Relaxed structures: amorphous Ti59Al18Zr18Si5 oxide

A learned potential made each cell by melting and quenching, and DFT then relaxed it at 0 K.

A cell of the glass, with its volume free (Al6O65Si2Ti20Zr6), relaxed in r2SCAN+rVV10:
99
Lattice="10.5094 0 0 0 10.5094 0 0 0 10.5094" pbc="T T T"
Al 2.33 0.834 0.069
O 1.254 2.331 0.206
Ti 8.442 3.219 0.293
O 2.231 5.422 0.307
Ti 0.64 6.561 0.361
O 8.636 1.249 0.686
O 1.439 8.142 0.73
O 9.992 3.862 0.805
Ti 4.603 2.217 0.854
O 0.78 0.192 1.013
O 4.474 7.559 0.991
O 4.173 4.106 1.089
Al 3.104 8.625 1.134
Ti 7.966 7.6 1.2
O 7.039 9.162 1.274
Ti 7.079 0.451 1.437
O 3.169 1.531 1.577
O 7.291 3.707 1.565
O 0.311 6.058 2.001
O 5.639 1.511 2.248
Ti 2.858 4.981 2.24
O 9.444 8.384 2.16
Zr 0.498 2.198 2.274
Ti 0.532 9.31 2.388
O 8.075 6.236 2.505
O 1.761 3.721 2.656
O 2.544 9.31 2.687
O 9.197 2.546 3.03
O 10.359 0.213 3.225
O 7.497 0.526 3.33
O 2.509 6.499 3.285
Ti 9.71 6.748 3.321
Zr 7.971 4.151 3.46
O 4.08 4.816 3.85
O 0.528 8.186 4.02
Ti 5.713 1.24 4.108
O 9.855 4.993 4.112
O 6.372 3.109 4.153
O 4.823 10.127 4.272
O 0.81 2.047 4.414
Ti 3.214 9.411 4.436
Zr 9.035 1.046 4.636
O 4.072 2.2 4.668
O 6.844 5.357 4.946
Ti 2.816 6.003 5.02
O 8.862 7.163 4.973
Ti 5.289 4.328 5.124
Ti 2.355 2.355 5.266
O 2.237 0.064 5.395
O 2.023 4.235 5.444
O 8.845 3.034 5.474
O 3.299 7.916 5.508
O 9.203 9.618 5.519
O 6.874 1.032 5.66
Ti 10.33 8.135 5.699
Ti 0.088 4.833 5.835
O 0.981 6.442 5.893
Al 7.539 6.584 6.117
O 4.28 5.782 6.201
O 6.259 7.885 6.167
O 9.637 1.014 6.856
O 5.221 3.511 6.875
O 9.113 5.341 6.865
O 2.583 1.851 7.085
O 0.606 9.091 7.142
Ti 9.217 2.697 7.233
Zr 4.702 7.596 7.151
Si 6.64 1.099 7.252
O 0.36 3.566 7.314
Ti 1.989 10.328 7.338
O 8.739 7.809 7.429
Ti 9.006 9.666 7.525
O 6.77 5.819 7.663
O 3.47 9.465 7.749
O 5.142 0.971 7.827
O 7.332 2.498 7.801
O 7.386 10.328 7.88
Ti 3.975 2.649 8.052
Al 6.469 4.116 8.216
O 2.776 3.989 8.72
Zr 8.592 6.221 8.797
O 1.337 0.466 8.993
O 5.418 8.687 9.109
O 9.68 2.376 9.175
O 0.094 5.642 9.204
O 4.43 6.361 9.186
O 9.505 9.801 9.306
Al 4.706 10.385 9.319
O 5.188 3.685 9.366
Zr 0.833 3.771 9.364
O 7.924 4.352 9.375
O 3.683 1.613 9.627
Al 3.822 4.833 9.935
Ti 10.211 0.729 9.989
Si 5.308 7.407 10.119
O 6.825 6.829 10.348
O 5.861 0.786 10.496
O 9.296 7.233 10.464
O 3.403 9.88 10.5

A cell of the glass, with its volume free (Al6O65Si2Ti20Zr6), relaxed in r2SCAN+rVV10:
99
Lattice="10.5173 0 0 0 10.5173 0 0 0 10.5173" pbc="T T T"
O 0.113 6.605 0.043
O 5.032 6.012 0.143
O 7.285 7.405 0.197
Si 4.003 4.737 0.266
O 0.845 9.662 0.388
O 3.383 0.657 0.46
O 7.357 1.868 0.46
Al 1.024 4.315 0.619
O 10.201 1.306 0.679
Ti 8.983 2.622 0.742
Ti 7.041 10.487 0.835
Zr 8.782 6.139 0.9
O 2.536 7.739 0.935
O 9.755 4.277 1.007
O 1.809 2.826 1.332
Zr 1.644 0.786 1.432
O 8.649 9.729 1.557
Zr 5.928 7.264 1.734
O 5.751 9.32 1.681
O 3.751 4.55 1.862
Ti 2.7 6.401 2.092
O 1.249 5.194 2.285
O 7.256 5.798 2.361
O 6.963 0.687 2.583
O 9.671 6.981 2.588
O 8.912 2.38 2.812
Ti 8.988 0.336 2.88
Ti 3.074 3.057 2.868
O 4.373 6.683 2.872
O 2.71 1.186 3.132
O 0.362 0.449 3.273
O 4.815 2.752 3.328
O 2.004 7.197 3.6
O 6.778 7.92 3.557
Ti 6.256 9.717 3.557
Ti 0.255 6.202 3.662
O 4.411 8.877 4.177
O 8.235 9.952 4.232
O 1.903 3.115 4.33
Ti 6.962 6.03 4.383
Ti 8.744 3.104 4.495
O 6.956 4.101 4.545
O 9.662 4.789 4.499
Ti 1.366 1.321 4.676
Ti 3.684 7.125 4.708
O 5.477 0.551 4.773
Ti 5.795 2.484 4.796
O 3.242 5.224 4.873
O 7.605 1.835 5.27
O 0.084 6.984 5.347
O 10.13 2.039 5.373
O 5.508 6.647 5.392
Al 4.183 10.077 5.419
O 2.616 0.294 5.64
O 8.012 6.518 5.733
Ti 8.651 0.051 6.05
O 4.479 2.947 6.037
Ti 2.62 3.994 5.974
O 10.31 9.794 6.107
Al 9.677 5.61 6.237
O 2.722 7.616 6.174
O 0.888 4.532 6.599
O 7.421 9.372 6.57
O 1.75 2.227 6.732
Ti 6.522 7.777 6.767
O 4.844 9.198 6.796
Zr 0.744 8.191 6.917
O 8.879 4.136 7.054
Al 2.243 0.73 7.549
O 8.856 1.055 7.593
Zr 10.358 2.666 7.583
O 3.14 4.566 7.718
O 10.447 6.382 7.734
O 2.202 9.513 7.734
Ti 3.695 8.288 7.957
O 6.648 2.437 8.106
Zr 4.801 3.238 8.095
O 6.139 4.802 8.088
O 5.156 7.114 8.071
O 7.6 7.258 8.108
O 3.794 1.174 8.396
Al 7.724 3.939 8.417
Ti 1.435 5.348 8.352
O 0.771 1.026 8.671
O 2.146 7.163 8.67
O 10.449 8.779 8.81
Al 7.586 1.288 9.014
O 0.676 3.945 9.237
Ti 6.501 6.352 9.219
O 8.885 2.734 9.29
O 4.032 9.161 9.509
Ti 10.154 10.374 9.596
Si 4.278 0.239 9.706
O 8.299 10.351 9.744
O 5.898 0.373 9.763
O 7.852 5.087 9.819
O 4.494 3.42 10.057
Ti 1.222 7.933 10.172
O 2.465 5.188 10.386

A cell of the glass, with its volume free (Al6O65SiTi20Zr7), relaxed in r2SCAN+rVV10:
99
Lattice="10.3973 0 0 0 10.3973 0 0 0 10.3973" pbc="T T T"
Zr 8.739 9.258 0.372
Ti 4.353 4.652 0.528
O 2.967 5.93 0.473
Al 9.745 1.673 0.617
O 0.538 5.186 0.694
O 8.737 7.22 0.737
O 0.098 0.043 0.883
Ti 6.979 6.335 0.917
O 7.027 2.608 1.027
O 1.126 7.669 1.037
O 2.898 0.751 1.055
O 3.532 8.553 1.112
O 0.878 2.584 1.234
Ti 1.811 9.692 1.29
O 7.956 4.804 1.421
O 5.213 6.096 1.762
Zr 4.876 1.58 1.9
O 5.636 10.121 1.941
Ti 1.516 6.179 2.041
O 4.563 3.694 2.093
Ti 5.019 8.483 2.222
O 9.207 1.883 2.349
O 6.809 7.733 2.255
O 8.753 9.419 2.529
Ti 7.689 3.232 2.644
Al 0.276 2.994 2.933
O 1.092 9.437 3.035
O 1.499 4.279 3.124
O 3.096 6.109 3.114
O 6.39 1.905 3.343
Ti 9.891 0.218 3.417
Ti 5.06 5.082 3.374
O 3.571 1.514 3.528
O 9.355 4.06 3.572
Al 7.823 8.314 3.579
O 6.671 4.477 3.705
O 0.528 6.692 3.656
O 4.142 8.656 3.716
O 0.827 1.587 3.95
Ti 2.307 5.107 4.514
O 8.359 6.896 4.487
Al 9.621 5.542 4.581
O 6.806 9.273 4.598
O 8.552 1.084 4.653
O 3.936 4.198 4.704
O 5.441 6.483 4.824
Ti 1.104 8.475 4.784
Ti 2.506 1.242 4.868
Zr 6.461 0.745 4.981
O 9.945 9.573 5.023
Al 4.153 7.657 5.117
O 2.238 9.791 5.225
O 2.548 6.948 5.398
O 0.725 5.126 5.696
O 4.49 0.735 5.824
O 6.42 2.717 5.939
Ti 7.025 6.308 5.884
O 8.504 5.058 6.025
O 2.143 2.664 6.114
Ti 9.169 0.748 6.377
O 4.53 8.547 6.54
Zr 4.519 3.664 6.664
O 0.722 7.9 6.659
O 9.534 2.58 6.8
Ti 7.657 3.61 6.867
O 7.505 0.535 7.019
O 6.196 4.915 6.983
Si 4.103 10.034 6.965
O 3.201 5.176 7.141
Ti 1.65 6.074 7.134
O 7.025 7.546 7.147
Al 0.815 3.075 7.3
O 0.004 0.083 7.554
O 2.659 10.36 7.617
O 4.263 2.352 8.036
Ti 0.917 9.092 8.126
O 0.764 4.649 8.271
O 5.092 10.147 8.286
O 7.263 2.87 8.542
Ti 5.929 8.211 8.491
O 1.346 2.19 8.821
O 1.48 7.03 8.789
O 4.17 7.617 8.873
Zr 6.652 0.966 9.108
O 8.429 5.388 9.179
O 9.858 8.503 9.222
Zr 3.153 1.212 9.34
O 7.069 9.365 9.502
O 2.01 9.446 9.725
Zr 10.017 6.446 9.765
O 6.36 7.115 9.845
O 9.53 3.146 10.037
Ti 2.879 7.588 10.032
Ti 7.837 3.886 10.081
O 5.914 4.659 10.115
O 8.419 0.815 10.162
O 3.057 3.384 10.243
Ti 1.217 3.612 10.153
O 5.046 1.427 10.256

A cell of the glass, with its volume free (Al6O65Si2Ti20Zr6), relaxed in r2SCAN+rVV10:
99
Lattice="10.6234 0 0 0 10.6234 0 0 0 10.6234" pbc="T T T"
Al 3.147 6.309 0.241
O 3.482 4.489 0.27
O 6.287 5.262 0.452
O 10.145 5.372 0.54
O 6.257 8.203 0.497
O 6.399 0.267 0.57
Al 6.812 1.989 0.565
O 3.575 9.969 1.049
O 1.272 2.825 1.11
Ti 1.956 9.264 1.063
Al 9.368 6.785 1.448
O 4.29 6.864 1.542
Zr 7.768 9.302 1.527
O 1.936 6.187 1.563
O 0.861 0.052 1.728
Ti 6.128 6.58 1.655
O 9.882 8.529 1.712
Zr 0.865 4.604 1.9
O 7.782 7.246 2.192
O 8.835 0.316 2.283
O 6.68 2.296 2.346
Ti 1.128 1.726 2.513
O 2.033 8.419 2.555
O 10.021 5.939 2.975
Ti 10.289 9.782 3.078
O 6.373 5.157 3.16
O 6.669 9.925 3.195
Al 7.467 0.899 3.252
O 0.072 3.239 3.293
O 2.658 4.681 3.281
Zr 3.145 6.831 3.272
O 2.672 1.74 3.358
O 5.442 7.433 3.745
Ti 6.468 3.52 3.839
O 10.563 0.957 4.108
O 9.008 9.165 4.216
O 4.838 0.381 4.25
O 4.683 3.278 4.298
O 7.987 2.161 4.447
O 1.425 6.596 4.6
O 0.892 9.448 4.568
Si 3.347 4.245 4.658
Ti 5.206 9.269 4.667
Ti 9.806 2.684 4.801
Ti 10.168 6.094 4.799
O 3.393 8.401 4.752
Ti 3.709 1.579 4.904
Ti 6.51 6.358 4.897
O 8.287 6.7 5.037
O 3.963 5.625 5.235
O 6.978 4.402 5.439
O 10.006 4.438 5.513
O 2.489 3.31 5.639
Ti 1.785 8.123 5.652
O 6.781 8.759 5.658
Ti 0.612 0.2 5.838
O 2.487 0.656 5.838
Ti 8.787 8.512 5.904
O 10.364 7.532 6.078
O 0.071 2.035 6.294
O 4.704 9.727 6.537
O 9.673 10.119 6.622
O 4.725 1.842 6.664
O 6.003 6.367 6.681
O 1.549 9.525 7.026
O 2.531 7.318 7.23
Ti 7.032 4.724 7.301
Al 6.338 9.434 7.279
Zr 3.997 5.944 7.458
Ti 3.33 0.171 7.622
Zr 1.371 3.171 7.558
O 6.982 0.444 7.653
O 8.164 8.584 7.803
O 2.601 4.618 7.939
Ti 5.887 1.838 8.036
O 7.692 3.008 7.989
O 5.387 4.282 8.062
O 8.256 5.675 8.122
O 2.215 1.585 8.223
Ti 9.317 10.097 8.612
O 0.42 6.697 8.725
Ti 1.584 8.306 8.672
O 9.617 1.25 8.753
O 10.158 3.791 8.787
O 5.888 8.596 8.758
O 4.732 0.641 8.894
O 3.144 9.492 8.934
Si 8.943 2.679 9.069
Ti 9.736 5.748 9.336
O 0.239 9.401 9.255
O 4.262 6.296 9.407
Al 7.469 8.095 9.465
O 5.688 2.679 10.014
Ti 4.999 4.423 10.036
O 8.294 9.605 10.087
O 8.614 7.007 10.299
Zr 4.944 9.75 10.267
O 2.2 7.817 10.396
O 8.317 2.637 10.549

A cell of the glass, with its volume free (Al6O65Si2Ti20Zr6), relaxed in r2SCAN+rVV10:
99
Lattice="10.4879 0 0 0 10.4879 0 0 0 10.4879" pbc="T T T"
O 5.053 1.249 0.078
O 6.251 6.432 0.256
O 9.237 2.002 0.499
Ti 7.993 6.543 0.481
O 3.754 6.964 0.497
O 1.436 3.14 0.614
O 9.008 4.88 0.744
Ti 8.866 0.344 0.8
Ti 3.901 8.679 0.939
O 8.722 8.139 0.982
O 2.284 9.929 1.072
O 4.398 3.969 1.235
Ti 2.541 4.341 1.16
O 1.586 5.999 1.202
Zr 5.941 2.585 1.367
O 7.189 0.784 1.733
O 10.337 0.124 2.162
O 5.129 8.971 2.364
O 7.906 6.314 2.479
Ti 8.897 4.582 2.643
O 4.856 1.188 2.749
O 7.37 3.31 2.708
O 10.364 3.515 2.742
O 0.437 8.158 2.707
O 2.73 8.269 2.679
Ti 9.049 7.755 2.804
Ti 1.437 9.737 2.951
Ti 1.642 6.61 3.051
O 8.113 9.457 3.062
Ti 6.363 10.301 3.122
O 3.797 6.256 3.226
O 2.116 4.574 3.345
O 10.163 6.002 3.467
O 2.022 2.067 3.716
Ti 9.329 0.314 3.888
Si 1.041 3.382 3.877
Ti 3.827 1.685 4.129
O 4.55 3.38 4.234
Zr 4.238 8.039 4.201
O 9.301 1.98 4.336
O 3.164 10.069 4.4
O 6.894 1.059 4.483
Al 7.716 2.781 4.503
O 8.358 4.48 4.54
O 0.548 10.155 4.543
Ti 3.815 4.99 4.651
O 6.043 8.995 4.713
O 8.939 7.741 4.75
O 2.048 7.01 4.891
Ti 9.032 5.973 5.301
O 0.595 3.793 5.379
O 4.969 6.28 5.425
O 8.869 10.068 5.505
O 4.642 1.087 5.757
Zr 7.514 8.612 6.065
O 7.17 2.835 6.229
O 3.004 4.593 6.239
O 7.502 6.438 6.236
Al 6.362 1.228 6.348
Al 10.425 9.791 6.273
O 3.801 8.415 6.388
Ti 3.292 10.35 6.379
Al 2.204 7.666 6.483
O 2.108 1.281 6.598
O 10.15 5.966 6.75
O 1.5 9.22 6.792
Al 5.825 6.304 7.005
Zr 1.251 4.608 7.123
O 7.246 10.393 7.251
O 10.153 0.692 7.471
O 9.382 8.686 7.539
O 6.186 8.01 7.561
O 1.841 6.607 7.786
Si 1.11 1.39 7.863
O 4.378 10.256 7.948
O 6.073 4.872 8
O 5.914 1.857 8.079
Ti 7.056 3.334 8.142
O 0.914 2.931 8.301
O 4.39 6.547 8.383
Ti 4.585 8.398 8.434
Al 8.787 10.246 8.398
Ti 10.018 6.961 8.46
O 8.77 3.36 8.584
O 1.796 0.594 9.087
O 8.477 6.574 9.139
O 0.418 5.331 9.175
Ti 5.782 0.393 9.267
O 2.799 8.521 9.415
O 7.623 0.154 9.717
O 2.947 4.872 9.799
Ti 2.162 6.63 9.764
O 0.56 7.781 9.824
Zr 5.041 5.147 9.898
O 9.965 10.096 9.867
O 5.242 9.085 10.041
Ti 1.307 9.626 10.021
O 6.43 3.551 10.116
Zr 10.144 3.594 10.069

A cell of the glass, with its volume free (Al6O65Si2Ti20Zr6), relaxed in r2SCAN+rVV10:
99
Lattice="10.4468 0 0 0 10.4468 0 0 0 10.4468" pbc="T T T"
Ti 9.641 6.829 0.011
Ti 5.511 1.02 0.318
O 9.306 8.763 0.353
O 3.906 1.944 0.505
O 9.543 3.215 0.478
Si 4.245 6.667 0.553
O 6.652 9.784 0.601
Ti 1.98 4.842 0.719
Ti 8.001 4.059 0.862
O 3.763 5.158 0.888
O 3.11 7.772 0.93
O 6.498 2.263 1.084
O 8.816 5.728 1.138
Ti 0.148 1.89 1.164
O 5.592 7.217 1.238
O 4.343 10.052 1.333
O 1.67 3.184 1.44
Al 2.608 9.473 1.484
O 9.149 0.638 1.72
O 1.772 0.673 1.881
Al 5.648 8.936 1.911
O 6.532 4.721 2.04
Ti 3.124 2.109 2.09
Ti 8.851 9.1 2.243
O 1.597 5.838 2.354
O 9.903 7.706 2.536
O 7.247 8.316 2.648
O 8.198 3.097 2.666
Al 6.345 3.02 2.833
O 4.563 3 2.858
Ti 6.526 6.304 2.908
O 1.736 8.867 2.988
O 0.122 2.007 3.249
Ti 8.681 1.483 3.368
Ti 0.926 6.978 3.466
O 6.698 1.244 3.62
O 4.774 8.885 3.638
O 3.397 0.769 3.696
O 4.921 6.173 3.685
O 9.129 10.05 3.932
Zr 1.501 0.217 3.966
O 2.354 3.327 3.984
O 7.774 6.161 4.234
O 10.363 5.448 4.36
Al 4.034 7.462 4.495
O 6.139 3.726 4.611
Zr 5.229 0.3 4.701
Zr 0.537 3.513 4.705
Ti 4.093 3.654 4.672
O 2.29 7.163 4.85
O 8.974 2.575 5.123
O 10.131 8.117 5.251
O 6.774 9.393 5.34
O 0.844 1.464 5.52
Al 8.605 9.222 5.461
Ti 9.014 6.373 5.561
O 4.223 2.115 5.65
O 3.568 4.906 5.822
O 2.17 9.735 5.794
Zr 7.413 3.296 6.067
O 4.603 7.404 6.181
O 8.797 0.18 6.538
O 6.388 1.532 6.498
O 8.059 7.753 6.484
Zr 1.27 7.822 6.617
O 4.655 9.991 6.553
O 8.141 5.049 6.742
O 0.077 6.172 6.743
Ti 6.203 8.308 6.8
Ti 10.181 1.517 6.923
O 0.464 3.517 6.876
Si 3.111 10.116 7.102
Ti 4.746 2.021 7.521
Zr 4.262 5.76 7.494
O 5.04 3.781 7.73
O 0.576 0.188 7.778
O 8.51 2.321 7.803
O 2.204 6.302 7.816
O 6.168 6.5 7.778
Ti 7.543 0.777 7.912
O 3.159 1.102 7.874
O 2.797 8.8 7.996
Ti 0.697 4.934 8.073
O 6.633 9.277 8.266
Ti 7.692 5.716 8.532
O 0.398 8.152 8.624
O 5.896 1.286 8.946
O 9.609 5.464 9.019
O 8.655 10.41 9.172
O 1.766 4.271 9.408
O 4.042 6.803 9.388
Ti 0.082 9.947 9.427
O 7.948 7.279 9.524
Ti 2.174 7.766 9.532
O 7.154 4.48 9.672
Al 7.654 9.03 9.782
O 0.505 1.154 10.064
O 1.059 6.488 10.444
O 1.648 9.344 10.402
